Relaxed point defects in Na2CuVO4 (Pmn21)

Each is one defect in a periodic cell, named by the atoms that it adds and removes. Nearby atoms may have rearranged, and its site needn't be the most stable one. Unless it was free, the lattice is the bulk crystal's, which may come from another functional.

One O vacancy (Cu8Na16O31V8, charge +2), loosely relaxed in r2SCAN:
63
Lattice="6.5442 6.0192 -5.3936 6.5442 -6.0192 -5.3936 -6.5442 6.0192 -5.3936" pbc="T T T"
O 6.707 5.252 -14.574
Na 5.018 4.071 -13.639
Na 8.35 4.122 -13.59
O 3.267 6.837 -11.812
O 1.31 9.998 -11.468
O 5.087 4.407 -11.387
O 7.996 4.177 -11.294
O 1.465 4.127 -11.118
Na 1.609 1.846 -10.995
Na 8.043 1.856 -10.945
Na 4.764 2.338 -10.94
Cu 3.26 4.984 -10.924
V 6.58 5.164 -10.907
V 0.009 5.048 -10.769
Na 1.596 7.878 -10.818
O 3.755 -0.47 -9.253
O 6.437 -0.854 -9.217
O 6.564 5.392 -9.21
O 0.006 5.358 -9.083
O 3.261 5.467 -8.924
O 9.81 -0.687 -8.759
O 1.952 1.762 -8.672
O 8.411 1.79 -8.674
O -1.76 1.763 -8.589
O 4.846 1.993 -8.602
Na 1.68 3.988 -8.51
O -1.832 7.876 -8.532
O 1.761 7.877 -8.5
Na 8.161 4.025 -8.391
V 3.46 1.005 -8.256
Cu 0.092 1.128 -8.268
Na -1.652 4.041 -8.276
Cu 6.659 0.991 -8.221
Na 8.114 -1.916 -8.087
V 9.845 0.942 -8.122
Na 4.962 4.234 -8.121
V -3.232 6.965 -8.052
V 3.233 6.987 -8.127
Na 4.931 -2.024 -7.977
Cu -0.018 7.089 -8.027
O 3.41 0.617 -6.596
O 3.234 6.74 -6.419
O 6.564 0.491 -6.282
O 0.146 0.688 -6.275
O -3.118 6.672 -6.331
O -0.365 6.668 -6.075
O -1.625 4.13 -5.98
O 5.048 4.112 -5.79
Cu -3.561 4.727 -5.761
O 5.102 -1.89 -5.74
Cu 3.271 -1.235 -5.558
Na 4.937 -4.101 -5.488
Na -1.57 1.936 -5.49
Na 4.991 1.859 -5.465
V 6.538 4.987 -5.475
Na 1.858 1.604 -5.264
Cu 3.644 5.337 -5.215
V -1.194 5.536 -5.088
O 3.26 -0.511 -3.562
O -1.86 1.86 -3.16
O 1.839 1.854 -2.971
Cu -0.034 1.202 -2.826
O -0.036 0.483 -0.886

One O vacancy (Cu8Na16O31V8, charge +1, atomic moments summing to 0.9 μB), loosely relaxed in r2SCAN:
63
Lattice="6.5442 6.0192 -5.3936 6.5442 -6.0192 -5.3936 -6.5442 6.0192 -5.3936" pbc="T T T"
O 6.671 5.264 -14.567
Na 5.029 4.051 -13.609
Na 8.369 4.145 -13.628
V 3.303 6.96 -13.491
O 3.282 6.8 -11.79
O 1.319 10.091 -11.446
O 7.998 4.155 -11.309
O 5.09 4.3 -11.342
O 1.467 4.129 -11.117
Na 1.586 1.862 -10.946
Na 8.03 1.854 -10.902
Na 4.775 2.194 -10.935
Cu 3.281 4.937 -10.908
V 6.572 5.107 -10.892
Na 1.619 7.936 -10.866
V 0.011 5.064 -10.775
O 3.76 -0.489 -9.186
O 6.567 5.342 -9.194
O 6.558 -0.876 -9.092
O 0.001 5.34 -9.086
O 3.253 5.454 -8.905
O 9.845 -0.684 -8.751
O 1.927 1.746 -8.65
O -1.775 1.791 -8.571
O 8.408 1.787 -8.614
O 4.83 1.985 -8.574
O -1.841 7.878 -8.582
O 1.781 7.892 -8.552
Na 1.668 3.976 -8.519
Cu 0.07 1.181 -8.276
Na 8.19 4.029 -8.346
V 3.45 0.976 -8.229
Cu 6.576 1.024 -8.226
Na -1.648 4.074 -8.206
Na 8.184 -1.955 -8.058
Na 4.949 4.206 -8.134
V 3.225 6.987 -8.129
Cu -0.015 7.128 -8.101
Na 4.967 -2.041 -7.997
O 3.393 0.653 -6.544
O -3.256 6.737 -6.428
O 3.213 6.774 -6.413
O 0.084 0.621 -6.28
O 6.584 0.531 -6.244
O -0.255 6.608 -6.149
O -1.668 4.081 -5.939
O 5.106 -1.865 -5.772
O 5.041 4.145 -5.819
Cu -3.491 4.726 -5.755
Cu 3.264 -1.21 -5.554
Na 4.907 -4.061 -5.473
Na -1.577 1.922 -5.469
Na 4.977 1.897 -5.493
V 6.519 5.033 -5.475
Na 1.771 1.71 -5.411
Cu 3.633 5.371 -5.212
V -1.004 5.48 -5.065
O 3.262 -0.545 -3.569
O -1.857 1.836 -3.155
O 1.814 1.863 -3.15
Cu -0.017 1.188 -2.847
V 3.274 0.961 -2.739
O -0.064 0.54 -0.872

One Cu vacancy (Cu7Na16O32V8, charge -1), loosely relaxed in r2SCAN:
63
Lattice="6.5442 6.0192 -5.3936 6.5442 -6.0192 -5.3936 -6.5442 6.0192 -5.3936" pbc="T T T"
O 6.599 5.28 -14.536
Na 4.917 4.097 -13.671
Na 8.199 4.072 -13.544
V 3.27 6.998 -13.432
O 3.27 6.815 -11.725
O 1.462 4.15 -11.302
O 5.082 4.149 -11.308
O 1.569 10.229 -11.295
O 7.991 4.112 -11.231
Na 1.546 8.004 -10.964
Na 1.587 1.937 -10.876
Na 4.952 1.937 -10.877
Cu 3.274 4.874 -10.887
V 0.083 11.043 -10.853
Na 8.164 1.843 -10.813
V 6.531 5.023 -10.841
O 6.493 -0.74 -9.145
O 0.022 5.28 -9.148
O 6.51 5.276 -9.146
O 3.272 -0.561 -8.873
O 3.268 5.445 -8.898
O 9.815 -0.542 -8.756
O 1.806 7.901 -8.703
O 1.827 1.872 -8.559
O 4.711 1.876 -8.558
O -1.822 7.875 -8.578
O -1.816 1.867 -8.501
O 8.355 1.864 -8.502
Na 8.17 -1.921 -8.271
Na 4.89 -1.947 -8.155
Cu 0.011 1.176 -8.239
Cu 6.526 1.176 -8.241
Na -1.635 4.106 -8.198
Na 8.172 4.104 -8.2
V 3.268 7.036 -8.216
Cu 0.024 7.207 -8.241
V 3.27 0.976 -8.107
Na 1.656 4.128 -8.105
Na 4.874 4.135 -8.089
O 3.269 6.958 -6.536
O 3.269 0.722 -6.407
O -3.275 6.836 -6.418
O 0.019 0.52 -6.254
O 6.523 0.519 -6.258
O 0.001 6.557 -6.274
O 1.189 3.988 -5.919
O 5.36 3.981 -5.909
O -1.568 4.211 -5.9
O 5.096 -1.911 -5.841
Na -1.55 1.986 -5.57
Cu 3.273 -1.217 -5.503
Na 1.615 1.877 -5.471
Na 4.924 1.869 -5.467
Cu -3.272 4.987 -5.461
V -0.079 5.023 -5.463
Na 4.92 -4.18 -5.419
V 6.554 -0.996 -5.449
O 3.268 -0.559 -3.506
O -1.815 1.883 -3.309
O 1.812 1.855 -3.185
Cu -0.032 1.186 -2.849
V 3.268 0.985 -2.732
O -0.004 0.535 -0.882

One interstitial O atom (Cu8Na16O33V8, charge -2), loosely relaxed in r2SCAN:
65
Lattice="6.5442 6.0192 -5.3936 6.5442 -6.0192 -5.3936 -6.5442 6.0192 -5.3936" pbc="T T T"
O 6.566 5.384 -14.472
Na 4.896 4.059 -13.75
Na 8.274 4.066 -13.803
O 3.264 6.907 -11.885
O 6.592 0.8 -11.491
O 5.245 4.209 -11.506
O 8.021 4.321 -11.526
O 1.537 10.18 -11.072
Na 8.289 2.143 -10.986
Cu 3.517 4.549 -11.031
Na 1.556 2.09 -10.912
V 6.615 5.156 -10.921
Na 4.933 2.061 -10.806
O 1.747 4.411 -10.786
V 0.052 11.048 -10.762
Na 1.658 6.727 -10.413
O -0.034 5.336 -9.251
O 6.601 -0.735 -9.237
O 6.609 5.109 -9.227
O 3.35 -0.475 -8.867
O 9.808 -0.535 -8.898
O 3.425 5.589 -8.826
O 8.393 1.937 -8.699
O -1.78 1.874 -8.583
O 1.851 1.913 -8.573
O -1.803 7.845 -8.572
O 4.774 1.957 -8.519
Na -1.706 4.142 -8.385
Na 1.707 4.184 -8.431
O 1.838 7.848 -8.409
Cu 6.655 1.164 -8.252
V 9.825 1.036 -8.178
Cu 0.041 1.239 -8.164
V 3.31 1.069 -8.1
V -3.293 7.09 -8.05
Na 4.97 -1.761 -8.011
Na 8.155 4.075 -7.976
Na 4.963 4.187 -8.047
Cu -0.088 6.771 -8.004
V 3.358 7.09 -8.024
Na 8.161 -1.763 -7.921
O 6.536 -2.74 -6.699
O 6.406 0.165 -6.513
O 3.269 0.901 -6.389
O 3.414 6.841 -6.319
O -3.278 6.922 -6.333
O 0.011 0.765 -6.127
O 1.506 4.324 -6.058
O -1.413 4.312 -6.025
O 5.15 4.065 -5.729
V 6.405 -1.302 -5.579
Na 5.073 -4.018 -5.482
Na 5.126 1.742 -5.456
Na -1.695 2.093 -5.485
Cu 3.316 4.908 -5.498
Cu -3.194 4.971 -5.489
V 0.052 5.166 -5.537
O 4.685 -1.783 -5.371
Na 1.648 2.141 -5.447
Cu 3.018 -0.848 -5.326
O 3.108 -0.499 -3.336
O -1.847 2.046 -3.186
O 1.88 2.023 -3.171
Cu 0.012 1.698 -2.653
O 0.031 0.435 -0.904

One interstitial O atom (Cu8Na16O33V8, charge -1, atomic moments summing to 1 μB), loosely relaxed in r2SCAN:
65
Lattice="6.5442 6.0192 -5.3936 6.5442 -6.0192 -5.3936 -6.5442 6.0192 -5.3936" pbc="T T T"
O 6.578 5.368 -14.464
Na 4.905 4.067 -13.72
Na 8.274 4.075 -13.748
O 3.295 6.832 -11.881
O 5.251 4.208 -11.461
O 8.039 4.336 -11.445
O 1.53 10.146 -11.073
Na 8.273 2.111 -10.983
Cu 3.532 4.648 -10.985
Na 1.548 2.062 -10.878
V 6.607 5.168 -10.884
Na 4.926 2.052 -10.799
O 1.741 4.401 -10.846
V 0.059 11.034 -10.754
Na 1.648 6.88 -10.459
O -0.03 5.341 -9.255
O 6.577 -0.715 -9.234
O 6.603 5.181 -9.191
O 9.813 -0.551 -8.917
O 3.337 -0.465 -8.882
O 3.403 5.585 -8.872
O 8.4 1.911 -8.677
O -1.775 1.856 -8.575
O 1.853 1.923 -8.555
O -1.815 7.847 -8.583
O 4.77 1.954 -8.504
Na -1.689 4.108 -8.367
Na 1.707 4.19 -8.405
O 1.842 7.857 -8.406
Cu 6.627 1.186 -8.278
V 9.836 1.006 -8.175
V 3.306 1.065 -8.094
Cu 0.047 1.207 -8.147
Na 4.954 4.202 -8.052
Cu -0.173 6.838 -8.075
V -3.297 7.073 -8.065
Na 4.946 -1.766 -8.016
Na 8.155 -1.756 -7.96
Na 8.137 4.058 -7.981
V 3.355 7.079 -8.046
O 6.474 -2.769 -6.713
O 6.451 0.189 -6.497
O 3.276 0.872 -6.382
O -3.287 6.906 -6.358
O 3.411 6.815 -6.348
O 0.026 6.798 -6.15
O 0.015 0.76 -6.12
O -1.426 4.312 -6.022
O 1.488 4.328 -6.047
O 5.146 4.078 -5.734
V 6.488 -1.268 -5.572
Na 5.057 -4.048 -5.461
Na 5.119 1.787 -5.505
Na -1.7 2.089 -5.495
Na 1.657 2.143 -5.482
Cu 3.314 4.89 -5.514
Cu -3.217 4.972 -5.491
V 0.033 5.168 -5.533
O 4.728 -1.786 -5.408
Cu 3.111 -0.886 -5.306
O 3.12 -0.525 -3.353
O -1.833 2.026 -3.192
O 1.878 2.017 -3.185
Cu 0.047 1.737 -2.601
O 0.054 0.431 -0.883

One interstitial Na atom (Cu8Na17O32V8, charge +1), loosely relaxed in r2SCAN:
65
Lattice="6.5442 6.0192 -5.3936 6.5442 -6.0192 -5.3936 -6.5442 6.0192 -5.3936" pbc="T T T"
O 6.568 5.289 -14.513
Na 8.202 4.056 -13.579
Na 4.902 4.11 -13.548
O 3.264 7.004 -11.888
O 8.02 4.158 -11.269
O 1.445 10.189 -11.28
O 5.126 4.036 -11.246
O 1.44 4.055 -11.244
Na 5.167 1.745 -11.029
Na 1.381 1.755 -11.031
Na 8.204 1.918 -10.971
V 6.531 4.996 -10.858
Na 1.53 8.012 -10.877
Cu 3.247 5.772 -10.569
Na 3.28 3.252 -10.071
O -0.004 5.285 -9.168
O 6.551 5.284 -9.167
O 6.524 -0.732 -9.119
O 3.275 -0.602 -8.95
O 9.818 -0.544 -8.898
O 3.27 5.201 -8.811
O -1.808 1.874 -8.684
O 1.851 1.874 -8.705
O 4.695 1.872 -8.704
O 8.35 1.873 -8.69
O 1.844 7.792 -8.527
O -1.808 7.874 -8.471
Cu 0.014 1.165 -8.255
Cu 6.531 1.162 -8.255
Cu 0.003 7.164 -8.257
Na 4.891 -1.97 -8.19
Na 8.19 -1.911 -8.157
V 3.272 0.939 -8.202
V 9.814 1.031 -8.227
Na -1.663 4.099 -8.218
Na 8.213 4.097 -8.223
V 3.271 6.865 -8.118
V -3.272 6.996 -8.063
Na 1.477 4.071 -7.994
Na 5.069 4.074 -7.995
O 3.274 0.724 -6.504
O 3.272 6.605 -6.432
O -0.045 0.493 -6.294
O 6.588 0.501 -6.291
O 0.181 6.417 -6.311
O -3.271 6.793 -6.349
O 5.084 -1.865 -5.88
O -1.439 4.161 -5.882
O 1.469 3.984 -5.724
O 5.082 3.988 -5.727
Na 4.88 -4.101 -5.573
Cu 3.281 -1.187 -5.538
V 6.566 -1.016 -5.466
Na -1.538 1.98 -5.488
Cu -3.269 4.821 -5.544
Na 1.632 1.758 -5.402
Na 4.909 1.764 -5.399
Cu 3.274 4.786 -5.441
V 0.047 4.966 -5.405
V 6.501 4.972 -5.406
O 3.275 -0.515 -3.522
O -1.846 1.768 -3.138
O 1.807 1.854 -3.079
Cu -0.004 1.144 -2.863
O -0.179 0.406 -0.915

One interstitial Cu atom (Cu9Na16O32V8, charge +1), loosely relaxed in r2SCAN:
65
Lattice="6.5442 6.0192 -5.3936 6.5442 -6.0192 -5.3936 -6.5442 6.0192 -5.3936" pbc="T T T"
O 6.548 5.344 -14.511
Na 4.918 3.952 -13.849
Na 8.172 4.095 -13.597
O 3.267 7.008 -11.798
Cu 4.212 5.45 -11.615
O 5.357 4.032 -11.517
O 1.204 3.98 -11.425
O 8.128 4.207 -11.29
O 1.425 10.156 -11.215
Na 1.575 1.822 -10.865
Na 4.887 1.938 -10.87
Na 8.122 1.982 -10.91
V 6.675 5.052 -10.875
Na 1.545 7.941 -10.79
Cu 2.433 4.702 -10.287
O 6.525 5.218 -9.179
O -0.052 5.214 -9.142
O 6.444 -0.685 -9.044
O 3.227 -0.524 -8.917
O 9.793 -0.555 -8.841
O 3.199 5.336 -8.759
O -1.849 1.87 -8.656
O 1.78 1.905 -8.555
O 4.689 1.899 -8.559
O 8.323 1.866 -8.614
O -1.847 7.773 -8.616
O 1.787 7.836 -8.477
Na 8.132 -1.97 -8.265
Na 4.805 -1.94 -8.183
V 9.787 1.03 -8.178
Cu -0.051 1.183 -8.204
Cu 6.51 1.202 -8.197
Cu -0.047 7.096 -8.19
V 3.234 1.006 -8.132
Na -1.698 4.071 -8.12
Na 4.912 4.092 -8.094
Na 8.133 4.068 -8.118
V 3.223 6.941 -8.044
Na 1.474 4.043 -7.893
O 3.247 0.777 -6.432
O -3.28 6.743 -6.409
O 3.241 6.742 -6.351
O 6.505 0.54 -6.225
O 0.05 0.605 -6.212
O -0.013 6.587 -6.191
O 4.956 -1.84 -5.899
O 5.058 4.141 -5.758
O -1.476 4.193 -5.824
O 1.417 4.173 -5.668
Na 4.938 -4.074 -5.545
V 6.407 -0.996 -5.462
Na 4.902 1.915 -5.511
Cu -3.309 4.861 -5.489
Cu 3.252 4.856 -5.454
Cu 3.278 -0.996 -5.428
Na 1.651 1.948 -5.435
Na -1.551 2.024 -5.376
V 6.528 5.052 -5.411
V -0.049 5.093 -5.34
O 3.218 -0.639 -3.457
O 1.789 1.798 -3.169
O -1.872 1.792 -3.111
Cu -0.027 1.133 -2.849
V 3.24 0.916 -2.717
O -0.041 0.513 -0.881

One interstitial V atom (Cu8Na16O32V9, charge +5), loosely relaxed in r2SCAN:
65
Lattice="6.5442 6.0192 -5.3936 6.5442 -6.0192 -5.3936 -6.5442 6.0192 -5.3936" pbc="T T T"
O 6.543 4.804 -14.366
V 3.336 7.025 -13.48
Na 4.708 3.918 -13.379
Na 8.38 3.925 -13.38
O 3.38 6.74 -11.819
O 1.477 4.313 -11.726
Na 1.793 2.117 -11.595
O 1.406 10.527 -11.32
O 5.092 4.103 -11.072
O 8.002 4.105 -11.071
Cu 3.21 4.902 -10.986
Na 1.662 8.122 -11.029
Na 5.003 1.812 -10.766
Na 8.088 1.814 -10.769
O 0.003 1.125 -10.619
V 6.547 4.973 -10.631
V 0.002 11.233 -10.645
O 0 3.922 -9.426
O 6.545 -0.351 -9.26
V 0.003 2.162 -9.19
O 6.545 5.293 -8.959
O 3.206 5.407 -9.05
O 3.168 -0.466 -8.934
O 9.922 -0.47 -8.929
O -1.804 7.847 -8.783
O 1.803 7.85 -8.779
Na 4.918 -1.863 -8.603
Na 8.169 -1.865 -8.6
O -1.611 1.96 -8.456
O 1.615 1.966 -8.455
O 4.696 1.849 -8.373
O 8.393 1.845 -8.377
Cu -0.001 7.441 -8.373
V 3.209 6.937 -8.287
Na 4.841 4.115 -8.208
Na 8.246 4.111 -8.21
V 3.208 1.008 -8.088
Cu 6.545 1.1 -7.942
Na -1.68 4.336 -7.929
Na 1.677 4.342 -7.925
Cu -0.012 0.08 -7.693
O 0.002 6.469 -6.583
O -3.099 6.713 -6.593
O 3.102 6.713 -6.592
O 3.166 0.719 -6.427
O 5.072 -1.707 -6.338
Na 4.755 -3.904 -6.201
O 6.543 0.599 -5.954
O 0 0.575 -5.948
O 5.141 4.511 -5.926
V 6.545 -1.097 -5.684
O -1.476 4.21 -5.684
O 1.48 4.211 -5.679
Cu 3.338 -1.119 -5.594
Na 4.882 2.103 -5.638
Na -1.617 1.993 -5.472
Na 1.618 1.992 -5.474
Cu -3.32 5.038 -5.493
Cu 3.321 5.041 -5.489
V 0.001 5.146 -5.492
O 3.336 -0.614 -3.657
O -1.821 1.812 -3.157
O 1.821 1.811 -3.157
Cu 0 1.292 -3.125
V 3.336 0.916 -2.894

One interstitial V atom (Cu8Na16O32V9, charge +3, atomic moments summing to 1.8 μB), loosely relaxed in r2SCAN:
65
Lattice="6.5442 6.0192 -5.3936 6.5442 -6.0192 -5.3936 -6.5442 6.0192 -5.3936" pbc="T T T"
O 6.438 5.141 -14.567
Na 4.831 3.886 -13.579
Na 8.163 4.174 -13.599
O 3.16 6.919 -11.698
O 1.333 4.114 -11.493
O 1.351 10.214 -11.387
Na 1.722 1.8 -11.314
O 8.102 4.116 -11.302
Cu 3.977 5.327 -11.302
O 5.219 3.957 -11.236
Na 5.074 1.753 -10.859
Na 8.123 1.871 -10.896
V 6.653 4.978 -10.883
Na 1.505 8.06 -10.788
V 2.039 4.193 -9.737
O 0.384 5.078 -9.217
O 6.656 5.323 -9.208
O 3.058 -0.279 -9.077
O 6.25 -0.693 -8.964
O 2.156 2.526 -9.005
O 3.209 5.362 -8.864
O 9.688 -0.578 -8.783
O -1.699 7.766 -8.741
O -1.987 1.917 -8.565
O 8.287 1.872 -8.572
O 4.828 1.846 -8.548
O 1.865 7.891 -8.506
Na 8.026 -2.053 -8.43
V 3.249 1.214 -8.284
Na 5.018 4.077 -8.329
Na 4.564 -1.887 -8.222
Cu 6.581 1.104 -8.158
Na 8.286 4.091 -8.239
V -3.127 6.884 -8.204
Cu 0.046 7.145 -8.17
Cu -0.59 0.684 -8.149
V 9.694 1.005 -8.063
Na -1.468 4.101 -8.072
V 3.311 7.015 -8.123
Na 1.819 4.861 -7.068
O 3.113 0.898 -6.606
O -3.043 6.66 -6.517
O 3.278 6.73 -6.433
O 0.032 0.464 -6.333
O 0.109 6.291 -6.283
O 6.469 0.628 -6.194
O 5.047 4.202 -6.069
O 4.964 -1.742 -5.931
O -1.73 4.137 -5.73
Cu 3.221 -0.875 -5.565
V 6.434 -0.941 -5.568
Na 4.813 2.019 -5.634
Na 4.89 -3.963 -5.465
Na -1.492 1.966 -5.462
Cu -3.481 4.914 -5.527
V 6.476 5.076 -5.514
O 0.992 3.787 -5.4
Na 1.565 1.718 -5.309
V -0.266 4.932 -5.238
Cu 3.768 5.236 -5.124
O 3.413 -0.671 -3.589
O 1.905 1.724 -3.057
O -1.785 1.839 -3.142
Cu 0.009 1.071 -2.801
O -0.083 0.627 -0.81

One interstitial V atom (Cu8Na16O32V9, charge +4, atomic moments summing to 0.9 μB), loosely relaxed in r2SCAN:
65
Lattice="6.5442 6.0192 -5.3936 6.5442 -6.0192 -5.3936 -6.5442 6.0192 -5.3936" pbc="T T T"
O 6.542 4.762 -14.343
V 3.324 7.039 -13.494
Na 4.691 3.926 -13.377
Na 8.395 3.93 -13.379
O 3.37 6.749 -11.831
O 1.473 4.273 -11.714
Na 1.767 2.073 -11.578
O 1.403 10.513 -11.309
O 5.093 4.11 -11.073
O 7.999 4.111 -11.073
Cu 3.2 4.884 -10.988
Na 1.648 8.107 -11.025
Na 4.994 1.82 -10.762
Na 8.097 1.822 -10.764
O 0.002 1.061 -10.639
V 6.546 4.983 -10.635
V 0.001 11.22 -10.617
O 0.001 4.001 -9.388
O 6.545 -0.37 -9.245
V 0.002 2.18 -9.185
O 3.217 5.423 -9.059
O 6.545 5.303 -8.966
O 3.186 -0.465 -8.937
O 9.903 -0.467 -8.935
O -1.806 7.86 -8.78
O 1.803 7.862 -8.777
Na 4.924 -1.865 -8.586
Na 8.164 -1.867 -8.584
O -1.68 1.987 -8.529
O 1.684 1.992 -8.53
O 4.709 1.863 -8.388
O 8.381 1.861 -8.391
Cu -0.001 7.465 -8.354
V 3.207 6.949 -8.287
Na 4.848 4.126 -8.203
Na 8.24 4.124 -8.202
V 3.222 1.021 -8.102
Cu 6.546 1.091 -7.927
Na -1.689 4.343 -7.937
Na 1.69 4.35 -7.934
Cu -0.009 0.066 -7.7
O -3.101 6.71 -6.593
O 3.102 6.71 -6.593
O 0.001 6.489 -6.544
O 3.175 0.73 -6.439
O 5.075 -1.745 -6.323
Na 4.779 -3.946 -6.184
O -0.001 0.588 -5.959
O 6.545 0.567 -5.943
O 5.144 4.496 -5.917
V 6.545 -1.125 -5.659
O -1.476 4.206 -5.689
O 1.48 4.206 -5.686
Cu 3.348 -1.136 -5.594
Na 4.896 2.089 -5.633
Na -1.629 1.992 -5.481
Na 1.63 1.991 -5.482
Cu -3.315 5.018 -5.492
Cu 3.318 5.021 -5.489
V 0.002 5.144 -5.481
O 3.328 -0.6 -3.664
O -1.828 1.828 -3.163
O 1.827 1.826 -3.163
Cu -0.001 1.338 -3.145
V 3.336 0.927 -2.894

One interstitial V atom (Cu8Na16O32V9, charge +2, atomic moments summing to 0.9 μB), loosely relaxed in r2SCAN:
65
Lattice="6.5442 6.0192 -5.3936 6.5442 -6.0192 -5.3936 -6.5442 6.0192 -5.3936" pbc="T T T"
O 6.443 5.13 -14.566
Na 4.817 3.894 -13.571
Na 8.168 4.182 -13.575
O 3.191 6.936 -11.723
O 1.412 4.097 -11.48
O 1.37 10.203 -11.384
Na 1.695 1.82 -11.299
O 5.223 3.966 -11.252
O 8.096 4.131 -11.279
Cu 3.931 5.306 -11.277
Na 8.126 1.88 -10.914
V 6.643 4.991 -10.875
Na 5.057 1.771 -10.844
Na 1.551 8.058 -10.78
V 1.993 4.182 -9.717
O 6.628 5.316 -9.194
O 3.066 -0.297 -9.072
O 0.41 5.067 -9.126
O 6.219 -0.689 -8.981
O 2.148 2.49 -8.97
O 3.217 5.404 -8.9
O 9.692 -0.591 -8.8
O -1.721 7.773 -8.735
O -1.974 1.899 -8.598
O 8.297 1.861 -8.598
O 4.827 1.851 -8.543
O 1.859 7.91 -8.496
Na 7.999 -2.024 -8.388
V 3.249 1.204 -8.278
Na 4.972 4.078 -8.331
Cu -0.57 0.687 -8.151
Na -1.47 4.096 -8.161
Na 8.264 4.077 -8.246
Cu 0.036 7.096 -8.225
Na 4.582 -1.879 -8.147
V 9.704 0.996 -8.083
Cu 6.582 1.101 -8.142
V 3.307 7.024 -8.134
Na 1.764 4.906 -7.116
O 3.119 0.885 -6.597
O -3.066 6.687 -6.5
O 3.268 6.71 -6.441
O 0.043 0.481 -6.326
O 0.091 6.328 -6.264
O 6.536 0.683 -6.172
O 5.06 4.173 -6.069
O 4.973 -1.828 -5.879
O -1.714 4.135 -5.796
Cu 3.258 -0.911 -5.562
V 6.429 -0.915 -5.563
Na 4.836 1.986 -5.635
Na 4.898 -4.008 -5.487
Na -1.49 1.97 -5.468
Cu -3.458 4.912 -5.529
V 6.486 5.051 -5.514
O 1.016 3.825 -5.404
Na 1.586 1.75 -5.321
V -0.27 4.944 -5.255
Cu 3.756 5.199 -5.15
O 3.374 -0.655 -3.568
O -1.785 1.861 -3.15
O 1.887 1.743 -3.067
V 3.395 0.88 -2.797
Cu 0.002 1.102 -2.819
O -0.073 0.592 -0.828

O in place of one Na atom (Cu8Na15O33V8, charge -1), loosely relaxed in r2SCAN:
64
Lattice="6.5442 6.0192 -5.3936 6.5442 -6.0192 -5.3936 -6.5442 6.0192 -5.3936" pbc="T T T"
O 6.583 5.284 -14.818
Na 5.064 4.282 -13.362
Na 8.075 4.268 -13.395
O 6.394 5.995 -12.245
O 3.405 6.793 -11.86
O 1.505 10.127 -11.462
O 1.435 4.321 -11.322
Na 1.684 2.034 -11.061
O 8.007 4.125 -10.998
Na 8.175 1.899 -10.861
O 5.079 4.161 -10.924
Cu 3.283 4.865 -10.903
Na 4.983 1.955 -10.767
V 6.585 5.14 -10.752
Na 1.716 7.943 -10.849
O 6.502 -0.709 -9.124
O -0.029 5.338 -9.124
O 3.197 -0.601 -8.995
O 9.945 -0.58 -8.937
O 3.081 5.558 -8.936
O 1.818 1.902 -8.757
O 6.415 5.056 -8.829
O -1.802 1.906 -8.711
O 8.383 1.743 -8.572
O 4.698 1.784 -8.529
O -1.833 8.034 -8.51
O 1.695 8.016 -8.484
Cu 0.056 1.141 -8.417
Na 8.283 3.961 -8.357
Na 8.228 -1.851 -8.304
Na 4.623 4.027 -8.315
Na 4.849 -1.895 -8.207
V 3.197 0.932 -8.202
V 9.902 0.961 -8.171
Cu 6.536 1.174 -8.18
Na -1.656 4.114 -8.215
Cu -0.076 7.234 -8.177
Na 1.562 4.074 -8.118
V 3.158 7.087 -8.143
V -3.21 7.068 -8.02
O 3.152 0.653 -6.532
O -3.107 6.721 -6.353
O 3.294 6.835 -6.439
O 6.476 0.704 -6.156
O -0.023 6.625 -6.216
O 5.1 4.164 -6.053
O 5.088 -1.79 -5.886
O -1.397 4.134 -5.936
O 1.5 4.313 -5.841
V 6.591 5.004 -5.696
Na 5.021 -4.074 -5.639
Cu -3.245 4.773 -5.564
Cu 3.35 4.924 -5.557
Cu 3.262 -1.063 -5.463
Na -1.317 1.875 -5.535
Na 4.677 1.982 -5.507
V 6.517 -0.862 -5.44
V 0.006 5.083 -5.439
O 0.509 0.829 -4.74
O 3.289 -0.444 -3.492
O -2.038 1.973 -3.28
Cu 0.464 0.692 -2.954
O 1.845 1.991 -2.729
O 0.115 0.57 -1.086

O in place of one Na atom (Cu8Na15O33V8, charge -2, atomic moments summing to 0.9 μB), loosely relaxed in r2SCAN:
64
Lattice="6.5442 6.0192 -5.3936 6.5442 -6.0192 -5.3936 -6.5442 6.0192 -5.3936" pbc="T T T"
O 6.565 5.217 -14.85
Na 8.025 4.297 -13.361
Na 5.05 4.284 -13.331
O 6.351 5.868 -12.309
O 3.362 6.793 -11.854
O 1.505 10.15 -11.501
O 1.429 4.322 -11.327
Na 1.692 2.026 -11.083
O 8.028 4.128 -10.999
Na 8.167 1.918 -10.852
O 5.056 4.147 -10.894
Cu 3.269 4.819 -10.91
Na 5.002 1.959 -10.763
Na 1.701 7.988 -10.841
V 6.59 5.155 -10.721
O 6.512 -0.731 -9.105
O -0.016 5.321 -9.109
O 3.177 -0.609 -8.996
O 9.943 -0.568 -8.946
O 6.472 4.964 -8.853
O 3.081 5.574 -8.92
O 1.822 1.915 -8.768
O -1.798 1.914 -8.671
O 8.385 1.749 -8.574
O 4.702 1.759 -8.537
O -1.804 8.046 -8.517
O 1.684 8.023 -8.479
Cu 0.106 1.138 -8.353
Na 4.65 4.019 -8.38
Na 8.328 3.979 -8.383
Na 8.248 -1.857 -8.304
Na 4.832 -1.884 -8.201
V 3.194 0.927 -8.206
V 9.899 0.965 -8.163
Cu 6.545 1.172 -8.166
Na -1.653 4.12 -8.199
Cu -0.071 7.229 -8.169
Na 1.589 4.073 -8.113
V 3.154 7.108 -8.137
V -3.178 7.078 -8.012
O 3.164 0.657 -6.536
O 3.285 6.864 -6.429
O -3.077 6.723 -6.34
O -0.01 6.614 -6.193
O 6.478 0.713 -6.138
O 5.087 4.16 -6.107
O 5.098 -1.785 -5.885
O -1.395 4.138 -5.925
O 1.511 4.304 -5.834
V 6.576 5.017 -5.731
Na 5.003 -4.064 -5.587
Na -1.365 1.87 -5.564
Cu -3.253 4.763 -5.58
Cu 3.362 4.915 -5.571
Cu 3.271 -1.089 -5.483
Na 4.672 1.997 -5.498
V 6.522 -0.859 -5.427
V 0.017 5.07 -5.423
O 0.427 0.867 -4.822
O 3.325 -0.428 -3.498
O -2.058 2.004 -3.295
Cu 0.413 0.721 -2.973
O 1.904 1.999 -2.725
O 0.071 0.609 -1.03
